Relaxed structures from a DFT study of the etch step *AlCl2 + *Cl → AlCl3(g) (the Al is an adatom, and takes Cl from the terrace) on NiAl(110) with 6.5 Cl per nm² on its terrace

They can include metastable forms and reference structures, such as a clean host or a free molecule. Learned potentials proposed many of the starting structures, and made any amorphous part.

A slab (Al33Cl8Ni32), relaxed in r2SCAN+rVV10 with the first 32 atoms held:
73
Lattice="11.4299 0 0 -5.7149 8.0822 0 0 0 22.5" pbc="T T F"
Al 1.429 0 6
Al 4.286 0 6
Al 7.144 0 6
Al 10.001 0 6
Ni 0 2.021 6
Ni 2.857 2.021 6
Ni 5.715 2.021 6
Ni 8.572 2.021 6
Al -1.429 4.041 6
Al 1.429 4.041 6
Al 4.286 4.041 6
Al 7.144 4.041 6
Ni -2.857 6.062 6
Ni 0 6.062 6
Ni 2.857 6.062 6
Ni 5.715 6.062 6
Ni 0 0 8.021
Ni 2.857 0 8.021
Ni 5.715 0 8.021
Ni 8.572 0 8.021
Al -1.429 2.021 8.021
Al 1.429 2.021 8.021
Al 4.286 2.021 8.021
Al 7.144 2.021 8.021
Ni -2.857 4.041 8.021
Ni 0 4.041 8.021
Ni 2.858 4.041 8.021
Ni 5.715 4.041 8.021
Al -4.286 6.062 8.021
Al -1.429 6.062 8.021
Al 1.429 6.062 8.021
Al 4.286 6.062 8.021
Al 7.14 0.004 9.992
Al -1.422 4.047 9.981
Al 1.435 4.034 10
Al 4.272 4.033 10.014
Al 7.141 4.04 9.976
Al -4.284 8.077 10.007
Al -1.43 8.077 10.015
Al 4.294 8.081 9.987
Ni 0.028 2.004 10.07
Ni 2.848 2.013 10.119
Ni 5.686 2.014 10.109
Ni 8.579 2.032 10.056
Ni -2.864 6.068 10.075
Ni 0.021 6.074 10.062
Ni 2.848 6.064 10.07
Ni 5.708 6.053 10.097
Ni 2.874 8.032 11.84
Ni -0.007 0.049 11.89
Ni 2.857 0.092 11.906
Ni 5.728 0.06 11.906
Ni 5.711 4.04 11.876
Ni -2.816 4.069 11.854
Ni -0.019 4.059 11.87
Ni 2.821 4.041 11.969
Al 7.175 2.02 12.066
Al -1.425 2.08 12.09
Al -1.412 6.046 12.111
Al 4.239 5.996 12.147
Al -4.281 6.099 12.119
Al 1.451 6.008 12.166
Al 1.388 2.056 12.256
Al 4.285 2.06 12.259
Cl 7.132 4.124 13.734
Cl 8.628 1.194 13.867
Cl -2.804 7.014 13.872
Cl 5.35 7.029 13.909
Cl 0.412 7.065 13.935
Al 2.812 3.67 14.269
Cl 4.45 2.136 14.666
Cl 1.114 2.219 14.675
Cl 2.877 5.093 15.82

A slab (Al33Cl8Ni32), relaxed in r2SCAN+rVV10 with the first 32 atoms held:
73
Lattice="11.4299 0 0 -5.7149 8.0822 0 0 0 22.5" pbc="T T F"
Al 1.429 0 6
Al 4.286 0 6
Al 7.144 0 6
Al 10.001 0 6
Ni 0 2.021 6
Ni 2.857 2.021 6
Ni 5.715 2.021 6
Ni 8.572 2.021 6
Al -1.429 4.041 6
Al 1.429 4.041 6
Al 4.286 4.041 6
Al 7.144 4.041 6
Ni -2.857 6.062 6
Ni 0 6.062 6
Ni 2.857 6.062 6
Ni 5.715 6.062 6
Ni 0 0 8.021
Ni 2.857 0 8.021
Ni 5.715 0 8.021
Ni 8.572 0 8.021
Al -1.429 2.021 8.021
Al 1.429 2.021 8.021
Al 4.286 2.021 8.021
Al 7.144 2.021 8.021
Ni -2.857 4.041 8.021
Ni 0 4.041 8.021
Ni 2.858 4.041 8.021
Ni 5.715 4.041 8.021
Al -4.286 6.062 8.021
Al -1.429 6.062 8.021
Al 1.429 6.062 8.021
Al 4.286 6.062 8.021
Al -1.421 4.029 9.986
Al 1.447 4.016 10.036
Al 4.253 4.014 10.025
Al 7.148 4.021 9.962
Al -1.416 8.047 10.021
Al -4.276 8.062 9.994
Al 1.422 8.059 10.004
Al 4.288 8.069 9.986
Ni 0.018 2.016 10.073
Ni 2.851 1.993 10.133
Ni 5.697 1.996 10.084
Ni 8.575 2.01 10.065
Ni -2.85 6.04 10.073
Ni 0.028 6.033 10.109
Ni 5.703 6.032 10.06
Ni 2.824 6.053 10.095
Ni 5.756 4.059 11.82
Ni -5.694 8.077 11.85
Ni 2.861 0.031 11.917
Ni -2.848 4.036 11.86
Ni 2.878 8.053 11.882
Ni 5.746 0.03 11.957
Ni -0.018 4.026 11.956
Ni 2.821 4.056 12.025
Al -1.408 2.037 12.076
Al 4.291 1.975 12.129
Al 7.148 1.988 12.054
Al -1.43 6.001 12.099
Al 4.264 6.037 12.066
Al -4.283 6.079 12.072
Al 1.386 1.982 12.205
Al 1.411 6.004 12.219
Cl 7.204 3.591 13.751
Cl 9.091 1.009 13.932
Cl 5.523 6.694 13.896
Cl -2.687 6.906 13.891
Cl 3.91 3.246 13.974
Cl 0.6 7.231 14.021
Al -0.026 3.71 14.171
Cl 1.068 1.867 14.728
Cl -0.851 4.492 15.926

A slab (Al33Cl8Ni32), relaxed in r2SCAN+rVV10 with the first 32 atoms held:
73
Lattice="11.4299 0 0 -5.7149 8.0822 0 0 0 22.5" pbc="T T F"
Al 1.429 0 6
Al 4.286 0 6
Al 7.144 0 6
Al 10.001 0 6
Ni 0 2.021 6
Ni 2.857 2.021 6
Ni 5.715 2.021 6
Ni 8.572 2.021 6
Al -1.429 4.041 6
Al 1.429 4.041 6
Al 4.286 4.041 6
Al 7.144 4.041 6
Ni -2.857 6.062 6
Ni 0 6.062 6
Ni 2.857 6.062 6
Ni 5.715 6.062 6
Ni 0 0 8.021
Ni 2.857 0 8.021
Ni 5.715 0 8.021
Ni 8.572 0 8.021
Al -1.429 2.021 8.021
Al 1.429 2.021 8.021
Al 4.286 2.021 8.021
Al 7.144 2.021 8.021
Ni -2.857 4.041 8.021
Ni 0 4.041 8.021
Ni 2.858 4.041 8.021
Ni 5.715 4.041 8.021
Al -4.286 6.062 8.021
Al -1.429 6.062 8.021
Al 1.429 6.062 8.021
Al 4.286 6.062 8.021
Al 7.14 0.002 9.999
Al 10.01 0.002 9.997
Al -1.425 4.03 10.014
Al 1.452 4.031 10.02
Al 4.263 4.034 9.989
Al 7.138 4.033 9.997
Al -4.287 8.069 9.989
Al -1.429 8.073 9.995
Ni 0.012 1.998 10.101
Ni 2.856 2.02 10.091
Ni 5.707 2.017 10.054
Ni 8.57 2.027 10.103
Ni 0 6.037 10.094
Ni 5.716 6.034 10.051
Ni -2.858 6.063 10.096
Ni 2.855 6.073 10.073
Ni 5.709 0.028 11.885
Ni 5.651 3.999 11.928
Ni 8.533 3.995 11.881
Ni 0.045 4.057 11.886
Ni -2.872 8.022 11.875
Ni 2.863 8.029 11.884
Ni -5.685 8.077 11.887
Ni 2.908 4.079 11.995
Al 1.444 2.006 12.14
Al 4.302 1.99 12.098
Al 7.103 2.044 12.147
Al 10.001 2.006 12.144
Al -1.428 6.04 12.141
Al 7.12 5.999 12.13
Al 1.429 6.051 12.113
Al 4.321 6.087 12.058
Cl 2.972 1.044 13.936
Cl 8.431 1.118 13.915
Cl -0.045 2.911 13.928
Cl -2.715 5.185 13.944
Cl 0.219 6.968 13.933
Cl 5.575 7.079 14.03
Al 5.044 4.101 14.111
Cl 2.953 4.509 14.631
Cl 6.095 3.615 15.858

A slab (Al32Cl5Ni32), relaxed in r2SCAN+rVV10 with the first 32 atoms held:
69
Lattice="11.4299 0 0 -5.7149 8.0822 0 0 0 22.5" pbc="T T F"
Al 1.429 0 6
Al 4.286 0 6
Al 7.144 0 6
Al 10.001 0 6
Ni 0 2.021 6
Ni 2.857 2.021 6
Ni 5.715 2.021 6
Ni 8.572 2.021 6
Al -1.429 4.041 6
Al 1.429 4.041 6
Al 4.286 4.041 6
Al 7.144 4.041 6
Ni -2.857 6.062 6
Ni 0 6.062 6
Ni 2.857 6.062 6
Ni 5.715 6.062 6
Ni 0 0 8.021
Ni 2.857 0 8.021
Ni 5.715 0 8.021
Ni 8.572 0 8.021
Al -1.429 2.021 8.021
Al 1.429 2.021 8.021
Al 4.286 2.021 8.021
Al 7.144 2.021 8.021
Ni -2.857 4.041 8.021
Ni 0 4.041 8.021
Ni 2.858 4.041 8.021
Ni 5.715 4.041 8.021
Al -4.286 6.062 8.021
Al -1.429 6.062 8.021
Al 1.429 6.062 8.021
Al 4.286 6.062 8.021
Al 1.43 0.011 9.993
Al 7.163 0.008 10.035
Al 9.994 0.021 10.006
Al 4.291 4.05 9.975
Al -1.433 4.056 10.022
Al 1.442 4.053 9.997
Al 7.128 4.054 10.006
Ni 2.885 6.096 10.028
Ni 5.696 6.056 9.982
Al -1.441 8.078 10.02
Ni 0.005 2.03 10.059
Ni 2.879 2.038 10.07
Ni 5.703 1.993 10.054
Ni 8.557 2.054 10.112
Ni -2.879 6.085 10.099
Ni 0.011 6.058 10.099
Ni 0.006 0.012 11.862
Ni 5.702 0.061 11.891
Ni 8.517 4.036 11.89
Ni 0.057 4.079 11.887
Ni 2.909 4.07 11.868
Ni 5.65 4.06 11.889
Ni -2.917 8.075 11.91
Ni 2.936 8.06 11.956
Al -1.416 2.029 12.128
Al 1.44 2.04 12.115
Al -1.436 6.064 12.14
Al 1.485 6.052 12.117
Al 7.072 6.081 12.136
Al 4.295 2.076 12.187
Al 7.1 2.071 12.16
Al 4.32 6.068 12.16
Cl -0.075 2.891 13.936
Cl -2.874 5.178 13.945
Cl 0.106 6.943 13.908
Cl 3.077 1.118 13.985
Cl 8.261 1.178 13.985

A slab (Al33Cl8Ni32), relaxed in r2SCAN+rVV10 with the first 32 atoms held:
73
Lattice="11.4299 0 0 -5.7149 8.0822 0 0 0 22.5" pbc="T T F"
Al 1.429 0 6
Al 4.286 0 6
Al 7.144 0 6
Al 10.001 0 6
Ni 0 2.021 6
Ni 2.857 2.021 6
Ni 5.715 2.021 6
Ni 8.572 2.021 6
Al -1.429 4.041 6
Al 1.429 4.041 6
Al 4.286 4.041 6
Al 7.144 4.041 6
Ni -2.857 6.062 6
Ni 0 6.062 6
Ni 2.857 6.062 6
Ni 5.715 6.062 6
Ni 0 0 8.021
Ni 2.857 0 8.021
Ni 5.715 0 8.021
Ni 8.572 0 8.021
Al -1.429 2.021 8.021
Al 1.429 2.021 8.021
Al 4.286 2.021 8.021
Al 7.144 2.021 8.021
Ni -2.857 4.041 8.021
Ni 0 4.041 8.021
Ni 2.858 4.041 8.021
Ni 5.715 4.041 8.021
Al -4.286 6.062 8.021
Al -1.429 6.062 8.021
Al 1.429 6.062 8.021
Al 4.286 6.062 8.021
Al 4.283 0.005 10.009
Al 7.146 0.017 9.996
Al -1.408 4.04 9.988
Al 1.429 4.041 10.001
Al 4.264 4.041 9.99
Al 7.151 4.041 9.974
Al -4.284 8.064 9.996
Al 4.283 8.077 10.009
Ni 0.03 1.994 10.073
Ni 2.825 2.012 10.086
Ni 5.705 2.031 10.086
Ni 8.585 2.023 10.08
Ni -2.844 6.058 10.079
Ni 0.03 6.087 10.073
Ni 2.824 6.07 10.086
Ni 5.704 6.051 10.086
Ni 5.696 4.041 11.837
Ni 0.021 0.05 11.889
Ni 2.834 0.053 11.894
Ni -2.803 4.041 11.854
Ni 0.015 4.041 11.893
Ni 2.822 4.041 11.948
Ni 0.02 8.031 11.889
Ni 2.834 8.029 11.894
Al 7.145 2.012 12.106
Al -1.403 2.066 12.117
Al 4.247 2.08 12.121
Al -1.404 6.015 12.117
Al 4.247 6.002 12.121
Al -4.285 6.07 12.103
Al 1.426 2.043 12.296
Al 1.426 6.038 12.296
Cl 7.146 4.036 13.709
Cl 5.486 1.125 13.885
Cl 8.811 1.12 13.902
Cl -2.62 6.96 13.901
Cl 5.487 6.955 13.885
Al 2.542 4.041 14.254
Cl 1.288 2.215 14.734
Cl 1.284 5.864 14.734
Cl 4.078 4.042 15.709

A slab (Al33Cl8Ni32), relaxed in r2SCAN+rVV10 with the first 32 atoms held:
73
Lattice="11.4299 0 0 -5.7149 8.0822 0 0 0 22.5" pbc="T T F"
Al 1.429 0 6
Al 4.286 0 6
Al 7.144 0 6
Al 10.001 0 6
Ni 0 2.021 6
Ni 2.857 2.021 6
Ni 5.715 2.021 6
Ni 8.572 2.021 6
Al -1.429 4.041 6
Al 1.429 4.041 6
Al 4.286 4.041 6
Al 7.144 4.041 6
Ni -2.857 6.062 6
Ni 0 6.062 6
Ni 2.857 6.062 6
Ni 5.715 6.062 6
Ni 0 0 8.021
Ni 2.857 0 8.021
Ni 5.715 0 8.021
Ni 8.572 0 8.021
Al -1.429 2.021 8.021
Al 1.429 2.021 8.021
Al 4.286 2.021 8.021
Al 7.144 2.021 8.021
Ni -2.857 4.041 8.021
Ni 0 4.041 8.021
Ni 2.858 4.041 8.021
Ni 5.715 4.041 8.021
Al -4.286 6.062 8.021
Al -1.429 6.062 8.021
Al 1.429 6.062 8.021
Al 4.286 6.062 8.021
Al 4.286 0.002 10.008
Al 7.144 0.011 9.994
Ni 5.704 2.01 10.049
Al -1.421 4.042 9.994
Al 1.431 4.042 10.022
Al 4.28 4.041 9.969
Al 7.148 4.042 9.98
Ni 5.703 6.074 10.049
Al -4.284 8.071 9.993
Al 4.285 8.081 10.007
Ni 0.019 2.011 10.12
Ni 2.841 2.015 10.076
Ni 8.582 2.025 10.081
Ni -2.846 6.059 10.082
Ni 0.017 6.072 10.124
Ni 2.841 6.068 10.075
Ni 5.722 4.042 11.828
Ni 0.035 0.056 11.892
Ni 2.825 0.072 11.885
Ni 0.018 4.038 11.907
Ni 2.91 4.041 11.935
Ni 8.51 4.043 11.886
Ni 0.033 8.026 11.895
Ni 2.824 8.014 11.884
Al 9.987 2.005 12.108
Al 4.278 2.069 12.104
Al 7.12 2.06 12.115
Al 4.277 6.014 12.104
Al 7.119 6.025 12.115
Al -1.444 6.079 12.118
Al 1.46 2.063 12.279
Al 1.462 6.02 12.278
Cl -1.423 4.062 13.749
Cl 8.808 1.041 13.898
Cl 5.55 1.169 13.884
Cl 5.544 6.915 13.884
Cl -2.634 7.06 13.9
Al 2.689 4.041 14.241
Cl 1.426 2.213 14.714
Cl 1.431 5.873 14.713
Cl 4.222 4.037 15.697

A slab (Al33Cl8Ni32), relaxed in r2SCAN+rVV10 with the first 32 atoms held:
73
Lattice="11.4299 0 0 -5.7149 8.0822 0 0 0 22.5" pbc="T T F"
Al 1.429 0 6
Al 4.286 0 6
Al 7.144 0 6
Al 10.001 0 6
Ni 0 2.021 6
Ni 2.857 2.021 6
Ni 5.715 2.021 6
Ni 8.572 2.021 6
Al -1.429 4.041 6
Al 1.429 4.041 6
Al 4.286 4.041 6
Al 7.144 4.041 6
Ni -2.857 6.062 6
Ni 0 6.062 6
Ni 2.857 6.062 6
Ni 5.715 6.062 6
Ni 0 0 8.021
Ni 2.857 0 8.021
Ni 5.715 0 8.021
Ni 8.572 0 8.021
Al -1.429 2.021 8.021
Al 1.429 2.021 8.021
Al 4.286 2.021 8.021
Al 7.144 2.021 8.021
Ni -2.857 4.041 8.021
Ni 0 4.041 8.021
Ni 2.858 4.041 8.021
Ni 5.715 4.041 8.021
Al -4.286 6.062 8.021
Al -1.429 6.062 8.021
Al 1.429 6.062 8.021
Al 4.286 6.062 8.021
Al 1.435 0.005 10
Al 4.284 0.028 9.972
Al 7.152 0.012 10.036
Al 10.003 -0.001 10.024
Al 7.145 4.036 9.999
Al -1.415 4.055 9.981
Al 1.421 4.06 10.011
Al 4.281 4.059 9.993
Ni -2.841 6.079 10.045
Ni 0.019 2.023 10.098
Ni 2.827 2.045 10.064
Ni 5.696 2.021 10.078
Ni 8.593 2.039 10.095
Ni 0.018 6.085 10.098
Ni 2.833 6.074 10.081
Ni 5.705 6.052 10.067
Ni 0.067 0.04 11.895
Ni 2.878 0.009 11.896
Ni -2.822 4.052 11.871
Ni 0.012 4.051 11.9
Ni 2.839 4.076 11.941
Ni 5.71 4.052 11.892
Ni -0.037 8.079 11.915
Al -4.287 6.082 12.031
Al -1.437 6.096 12.032
Ni 2.858 8.052 11.96
Al -1.408 2.012 12.092
Al 7.146 1.986 12.07
Al 4.224 2.133 12.06
Al 4.282 6.027 12.109
Al 1.418 2.074 12.244
Al 1.455 6.095 12.269
Cl 4.295 0.572 13.787
Cl -1.597 4.703 13.834
Cl 6.572 3.177 13.903
Cl 5.862 6.803 13.906
Cl 9.174 1.028 13.976
Al 2.539 4.076 14.247
Cl 1.226 2.267 14.667
Cl 1.367 5.976 14.684
Cl 3.945 4.045 15.821
